Relaxed surfaces of PtAgBi2 (P-3m1)

Miller indices refer to the conventional cell with roughly a = 4.5 Å, c = 5.7 Å. A slab's termination, or an adsorbate's site, needn't be the most stable one. Unless it was free, the lattice is the bulk crystal's, which may come from another functional.

A (10-10) slab (2 Ag, 4 Bi and 2 Pt atoms), relaxed in RPBE:
8
Lattice="4.5476 0 0 0 5.823 0 0 0 21.0239" pbc="T T F"
Bi 0 4.691 7.37
Ag 2.274 2.799 8.353
Pt 2.274 5.692 8.653
Bi 0 1.256 9.664
Bi 2.274 4.567 11.36
Pt 0 0.131 12.371
Ag 0 3.024 12.671
Bi 2.274 1.132 13.654

A (10-10) slab with O added as an adsorbate (4 Ag, 8 Bi, 1 O and 4 Pt atoms), relaxed in RPBE with the first 8 atoms held:
17
Lattice="4.5476 5.823 0 -4.5476 5.823 0 0 0 21.0239" pbc="T T F"
Bi 0 4.691 6.12
Bi 0 10.514 6.12
Ag -2.274 8.622 7.103
Ag 2.274 8.622 7.103
Pt -2.274 5.692 7.403
Pt 2.274 5.692 7.403
Bi 0 1.256 8.414
Bi 0 7.079 8.414
Bi -2.275 4.57 10.059
Bi 2.273 4.598 10.16
Pt 0.014 0.125 11.139
Pt -0.016 5.946 11.139
Ag -0.173 3.033 11.532
Ag 0.17 8.856 11.533
O 2.274 2.981 11.941
Bi 2.272 6.935 12.468
Bi -2.276 6.754 12.561

A (10-10) slab with O2H added as an adsorbate (4 Ag, 8 Bi, 1 H, 2 O and 4 Pt atoms), relaxed in RPBE with the first 8 atoms held:
19
Lattice="4.5476 5.823 0 -4.5476 5.823 0 0 0 21.0239" pbc="T T F"
Bi 0 4.691 6.12
Bi 0 10.514 6.12
Ag -2.274 8.622 7.103
Ag 2.274 8.622 7.103
Pt -2.274 5.692 7.403
Pt 2.274 5.692 7.403
Bi 0 1.256 8.414
Bi 0 7.079 8.414
Bi 2.281 4.524 10.039
Bi -2.253 4.545 10.071
Pt 0.026 0.067 11.089
Pt 0.004 5.896 11.111
Ag 0.148 2.982 11.446
Ag -0.116 8.803 11.422
Bi 2.283 6.94 12.333
Bi -2.267 6.814 12.463
O 2.194 5.895 14.295
O 3.381 6.274 15.075
H 2.973 6.852 15.748

A (10-10) slab with O2H added as an adsorbate (4 Ag, 8 Bi, 1 H, 2 O and 4 Pt atoms), relaxed in RPBE with the first 8 atoms held:
19
Lattice="4.5476 5.823 0 -4.5476 5.823 0 0 0 21.0239" pbc="T T F"
Bi 0 4.691 6.12
Bi 0 10.514 6.12
Ag -2.274 8.622 7.103
Ag 2.274 8.622 7.103
Pt -2.274 5.692 7.403
Pt 2.274 5.692 7.403
Bi 0 1.256 8.414
Bi 0 7.079 8.414
Bi -2.287 4.511 10.011
Bi 2.287 4.672 10.082
Pt 0.063 0.142 11.151
Pt -0.056 5.924 11.16
Ag -0.035 3.003 11.383
Ag 0.047 8.838 11.434
Bi 2.27 7.021 12.385
Bi -2.271 6.288 12.797
O -2.144 8.575 12.829
O -2.024 8.936 14.275
H 1.706 3.636 14.385

A (10-10) slab (4 Ag, 8 Bi and 4 Pt atoms), relaxed in RPBE with the first 8 atoms held:
16
Lattice="4.5476 5.823 0 -4.5476 5.823 0 0 0 21.0239" pbc="T T F"
Bi 0 4.691 6.12
Bi 0 10.514 6.12
Ag -2.274 8.622 7.103
Ag 2.274 8.622 7.103
Pt -2.274 5.692 7.403
Pt 2.274 5.692 7.403
Bi 0 1.256 8.414
Bi 0 7.079 8.414
Bi -2.273 4.564 10.098
Bi 2.275 4.559 10.097
Pt -0.001 0.121 11.122
Pt 0.004 5.945 11.122
Ag -0.003 3.021 11.422
Ag 0.004 8.846 11.433
Bi -2.273 6.958 12.393
Bi 2.276 6.953 12.395
